Relaxed structures from a DFT study of HCOOH adsorbed on chlorinated rutile TiO2(110), with 2.6 terminal Cl and 2.6 bridging Cl per nm²

They can include metastable forms and reference structures, such as a clean host or a free molecule. Learned potentials proposed many of the starting structures, and made any amorphous part.

A slab (CCl6H14O77Ti36), relaxed in r2SCAN+rVV10 with the first 54 atoms held:
134
Lattice="10.9719 0 0 3.3121 10.4601 0 0 0 28" pbc="T T F"
H 0.694 0.504 5
H 3.074 2.247 5
H 5.455 3.991 5
H 7.835 5.734 5
H 10.216 7.477 5
H 12.597 9.221 5
H 6.2 1.511 5.433
O 2.484 1.582 5.391
O 4.865 3.325 5.391
H 8.581 3.255 5.433
H 10.962 4.998 5.433
O 7.245 5.068 5.391
H 2.371 6.741 5.433
O 9.626 6.812 5.391
H 4.751 8.485 5.433
O 12.007 8.555 5.391
H 7.132 10.228 5.433
O 3.415 10.299 5.391
O 6.676 0.872 6.001
O 9.057 2.615 6.001
O 11.438 4.358 6.001
O 2.846 6.102 6.001
O 5.227 7.845 6.001
O 7.608 9.588 6.001
Ti 0 0 7.27
Ti 5.486 0 7.27
O 9.032 0.152 7.27
O 4.321 1.591 7.27
Ti 2.381 1.743 7.27
Ti 7.867 1.743 7.27
O 11.413 1.895 7.27
O 6.701 3.335 7.27
Ti 4.761 3.487 7.27
Ti 10.247 3.487 7.27
O 2.821 3.639 7.27
O 9.082 5.078 7.27
Ti 1.656 5.23 7.27
Ti 7.142 5.23 7.27
O 5.202 5.382 7.27
O 11.463 6.821 7.27
Ti 4.037 6.973 7.27
Ti 9.523 6.973 7.27
O 7.583 7.125 7.27
O 2.871 8.565 7.27
Ti 6.417 8.717 7.27
Ti 11.903 8.717 7.27
O 9.963 8.869 7.27
O 5.252 10.308 7.27
O 6.676 0.872 8.538
O 9.057 2.615 8.538
O 11.438 4.358 8.538
O 2.846 6.102 8.538
O 5.227 7.845 8.538
O 7.608 9.588 8.538
O 2.42 1.745 9.293
O 4.766 3.458 9.292
O 7.165 5.218 9.272
O 9.559 6.979 9.293
O 11.903 8.7 9.288
O 3.333 10.453 9.268
Ti 5.911 4.309 10.444
Ti 13.092 9.558 10.396
O 8.627 0.712 10.534
Ti 1.284 0.92 10.468
O 10.999 2.454 10.53
Ti 9.073 2.617 10.549
O 7.138 2.751 10.544
O 2.417 4.203 10.536
O 9.506 4.49 10.539
O 4.802 5.947 10.519
Ti 2.86 6.09 10.536
Ti 8.379 6.126 10.453
O 11.896 6.245 10.541
O 7.18 7.689 10.527
O 3.301 7.989 10.531
Ti 7.613 9.586 10.531
O 5.688 9.73 10.536
Ti 6.695 0.853 10.567
O 4.765 1.009 10.57
Ti 11.46 4.35 10.583
Ti 5.238 7.834 10.629
O 9.565 9.438 10.555
Ti 3.598 2.616 10.731
Ti 10.703 7.807 10.674
O 2.381 1.721 11.837
O 4.801 3.5 11.834
O 7.164 5.219 11.766
O 9.522 6.955 11.825
O 11.935 8.717 11.842
O 3.315 10.457 11.759
O 11.464 4.358 12.499
O 2.864 6.085 12.49
O 5.236 7.832 12.54
O 7.607 9.57 12.508
O 6.711 0.875 12.582
O 9.065 2.599 12.566
Ti 7.155 5.225 13.529
Ti 3.331 10.452 13.52
Ti 7.894 1.749 13.687
Ti 3.955 6.906 13.749
O 9.077 0.16 13.844
O 11.414 1.87 13.814
O 6.748 3.344 13.846
O 9.074 5.064 13.819
O 5.251 5.394 13.791
O 11.458 6.839 13.846
O 7.568 7.083 13.822
O 2.913 8.588 13.797
Ti 6.482 8.737 13.822
Ti 11.902 8.719 13.759
O 9.984 8.854 13.826
O 5.226 10.279 13.813
O 4.341 1.599 13.871
O 2.856 3.605 13.864
Ti 10.391 3.573 13.851
Ti 1.694 5.202 13.932
Ti 8.694 10.397 13.878
Ti 2.373 1.719 14.029
Ti 4.793 3.5 14.021
Ti 9.533 6.949 14
O 11.477 4.378 15.024
O 2.846 6.13 15.016
O 7.591 9.558 15
Cl 6.67 0.801 15.649
Cl 9.12 2.646 15.647
Cl 5.222 7.82 15.661
O 12.031 8.746 15.805
Cl 2.248 1.604 16.239
Cl 4.881 3.694 16.233
Cl 9.421 6.912 16.24
H 2.308 6.761 16.322
C 12.187 8.221 16.911
O 12.878 7.171 17.163
H 11.73 8.673 17.795

A slab (CCl6H14O77Ti36), relaxed in r2SCAN+rVV10 with the first 54 atoms held:
134
Lattice="10.9719 0 0 3.3121 10.4601 0 0 0 28" pbc="T T F"
H 0.694 0.504 5
H 3.074 2.247 5
H 5.455 3.991 5
H 7.835 5.734 5
H 10.216 7.477 5
H 12.597 9.221 5
H 6.2 1.511 5.433
O 2.484 1.582 5.391
O 4.865 3.325 5.391
H 8.581 3.255 5.433
H 10.962 4.998 5.433
O 7.245 5.068 5.391
H 2.371 6.741 5.433
O 9.626 6.812 5.391
H 4.751 8.485 5.433
O 12.007 8.555 5.391
H 7.132 10.228 5.433
O 3.415 10.299 5.391
O 6.676 0.872 6.001
O 9.057 2.615 6.001
O 11.438 4.358 6.001
O 2.846 6.102 6.001
O 5.227 7.845 6.001
O 7.608 9.588 6.001
Ti 0 0 7.27
Ti 5.486 0 7.27
O 9.032 0.152 7.27
O 4.321 1.591 7.27
Ti 2.381 1.743 7.27
Ti 7.867 1.743 7.27
O 11.413 1.895 7.27
O 6.701 3.335 7.27
Ti 4.761 3.487 7.27
Ti 10.247 3.487 7.27
O 2.821 3.639 7.27
O 9.082 5.078 7.27
Ti 1.656 5.23 7.27
Ti 7.142 5.23 7.27
O 5.202 5.382 7.27
O 11.463 6.821 7.27
Ti 4.037 6.973 7.27
Ti 9.523 6.973 7.27
O 7.583 7.125 7.27
O 2.871 8.565 7.27
Ti 6.417 8.717 7.27
Ti 11.903 8.717 7.27
O 9.963 8.869 7.27
O 5.252 10.308 7.27
O 6.676 0.872 8.538
O 9.057 2.615 8.538
O 11.438 4.358 8.538
O 2.846 6.102 8.538
O 5.227 7.845 8.538
O 7.608 9.588 8.538
O 0.033 0.001 9.276
O 2.407 1.736 9.31
O 4.765 3.456 9.292
O 7.164 5.218 9.279
O 9.547 6.969 9.283
O 11.918 8.708 9.275
Ti 13.125 9.584 10.398
O 8.627 0.714 10.535
Ti 1.277 0.912 10.528
O 10.997 2.454 10.539
Ti 9.072 2.623 10.547
O 7.138 2.755 10.541
O 2.415 4.199 10.532
Ti 5.899 4.3 10.457
O 9.506 4.493 10.537
O 4.804 5.945 10.521
Ti 2.862 6.092 10.544
Ti 8.357 6.111 10.47
O 11.895 6.246 10.531
O 7.186 7.687 10.524
O 3.302 7.989 10.54
O 9.564 9.438 10.54
Ti 7.611 9.587 10.525
O 5.688 9.728 10.545
Ti 6.695 0.851 10.565
O 4.761 1.007 10.566
Ti 11.465 4.343 10.593
Ti 5.241 7.831 10.648
Ti 10.691 7.791 10.581
Ti 3.586 2.607 10.714
O 4.797 3.497 11.832
O 7.172 5.223 11.78
O 9.534 6.964 11.82
O 11.919 8.717 11.777
O 3.311 10.453 11.808
O 2.386 1.723 11.858
O 11.463 4.353 12.502
O 2.868 6.059 12.484
O 5.26 7.829 12.54
O 7.604 9.563 12.508
O 6.691 0.894 12.566
O 9.066 2.615 12.562
Ti 7.159 5.225 13.55
Ti 11.9 8.722 13.594
Ti 3.323 10.435 13.632
Ti 7.892 1.757 13.663
O 2.879 8.549 13.726
O 9.024 0.146 13.766
O 11.415 1.863 13.843
O 6.752 3.348 13.841
O 5.265 5.393 13.788
O 11.477 6.849 13.813
Ti 3.943 6.889 13.769
Ti 6.475 8.739 13.832
O 9.994 8.869 13.791
O 5.225 10.271 13.837
O 4.349 1.6 13.874
O 2.86 3.6 13.874
Ti 10.413 3.567 13.862
O 9.088 5.083 13.854
Ti 9.55 6.954 13.934
O 7.593 7.083 13.863
Ti 8.692 10.393 13.861
Ti 2.383 1.726 14.048
Ti 4.789 3.503 14.016
Ti 1.703 5.226 13.955
O 11.481 4.373 15.035
O 2.863 6.124 15.005
O 7.6 9.562 14.998
Cl 6.686 0.778 15.648
Cl 9.1 2.65 15.639
Cl 5.233 7.804 15.662
O 12.158 8.787 15.829
O 13.908 10.162 15.904
Cl 4.913 3.701 16.228
Cl 2.305 1.626 16.254
Cl 9.657 7.081 16.251
H 11.466 8.316 16.364
C 13.065 9.524 16.483
H 12.977 9.495 17.574

A slab (CCl6H14O77Ti36), relaxed in r2SCAN+rVV10 with the first 54 atoms held:
134
Lattice="10.9719 0 0 3.3121 10.4601 0 0 0 28" pbc="T T F"
H 0.694 0.504 5
H 3.074 2.247 5
H 5.455 3.991 5
H 7.835 5.734 5
H 10.216 7.477 5
H 12.597 9.221 5
H 6.2 1.511 5.433
O 2.484 1.582 5.391
O 4.865 3.325 5.391
H 8.581 3.255 5.433
H 10.962 4.998 5.433
O 7.245 5.068 5.391
H 2.371 6.741 5.433
O 9.626 6.812 5.391
H 4.751 8.485 5.433
O 12.007 8.555 5.391
H 7.132 10.228 5.433
O 3.415 10.299 5.391
O 6.676 0.872 6.001
O 9.057 2.615 6.001
O 11.438 4.358 6.001
O 2.846 6.102 6.001
O 5.227 7.845 6.001
O 7.608 9.588 6.001
Ti 0 0 7.27
Ti 5.486 0 7.27
O 9.032 0.152 7.27
O 4.321 1.591 7.27
Ti 2.381 1.743 7.27
Ti 7.867 1.743 7.27
O 11.413 1.895 7.27
O 6.701 3.335 7.27
Ti 4.761 3.487 7.27
Ti 10.247 3.487 7.27
O 2.821 3.639 7.27
O 9.082 5.078 7.27
Ti 1.656 5.23 7.27
Ti 7.142 5.23 7.27
O 5.202 5.382 7.27
O 11.463 6.821 7.27
Ti 4.037 6.973 7.27
Ti 9.523 6.973 7.27
O 7.583 7.125 7.27
O 2.871 8.565 7.27
Ti 6.417 8.717 7.27
Ti 11.903 8.717 7.27
O 9.963 8.869 7.27
O 5.252 10.308 7.27
O 6.676 0.872 8.538
O 9.057 2.615 8.538
O 11.438 4.358 8.538
O 2.846 6.102 8.538
O 5.227 7.845 8.538
O 7.608 9.588 8.538
O 2.422 1.745 9.294
O 4.766 3.455 9.293
O 7.166 5.217 9.272
O 9.56 6.977 9.296
O 11.903 8.697 9.292
O 3.335 10.451 9.269
Ti 8.369 6.118 10.442
Ti 13.099 9.56 10.398
O 8.628 0.709 10.531
Ti 1.288 0.917 10.47
O 10.999 2.451 10.527
Ti 9.077 2.615 10.548
O 7.138 2.75 10.544
O 2.418 4.201 10.535
Ti 5.905 4.302 10.453
O 9.506 4.489 10.542
O 4.801 5.944 10.519
Ti 2.862 6.088 10.546
O 11.894 6.245 10.543
O 7.185 7.687 10.525
O 3.3 7.989 10.533
Ti 7.616 9.585 10.527
O 5.69 9.73 10.535
Ti 6.696 0.853 10.572
O 4.767 1.008 10.57
Ti 11.462 4.348 10.592
Ti 5.239 7.832 10.64
O 9.567 9.436 10.552
Ti 3.595 2.614 10.73
Ti 10.711 7.809 10.659
O 2.381 1.72 11.837
O 4.8 3.499 11.835
O 7.162 5.216 11.764
O 9.524 6.957 11.833
O 11.933 8.718 11.848
O 3.314 10.458 11.758
O 11.47 4.348 12.498
O 2.86 6.081 12.491
O 5.24 7.832 12.532
O 7.614 9.57 12.504
O 6.716 0.874 12.581
O 9.068 2.587 12.563
Ti 7.154 5.226 13.528
Ti 3.344 10.446 13.52
Ti 7.884 1.768 13.687
O 11.419 1.864 13.82
O 6.747 3.341 13.847
O 9.076 5.057 13.8
O 5.254 5.39 13.795
O 11.451 6.829 13.841
Ti 3.938 6.905 13.776
O 7.566 7.079 13.799
O 2.921 8.589 13.791
Ti 6.493 8.723 13.801
Ti 11.894 8.757 13.755
O 9.989 8.854 13.822
O 5.23 10.275 13.807
O 9.077 0.152 13.855
O 4.345 1.598 13.875
O 2.856 3.599 13.875
Ti 10.404 3.567 13.854
Ti 9.557 6.936 13.913
Ti 8.69 10.405 13.886
Ti 2.378 1.714 14.036
Ti 4.781 3.514 14.034
Ti 1.7 5.221 13.953
O 11.472 4.373 15.032
O 2.85 6.133 15.011
O 7.591 9.553 14.993
Cl 9.117 2.643 15.645
Cl 6.686 0.778 15.652
Cl 5.244 7.816 15.661
O 12.084 8.619 15.802
Cl 2.252 1.586 16.245
Cl 4.889 3.686 16.242
Cl 9.311 6.897 16.217
C 12.641 7.996 16.71
H 2.714 8.17 16.98
H 11.119 6.985 17.11
O 12.051 7.12 17.447
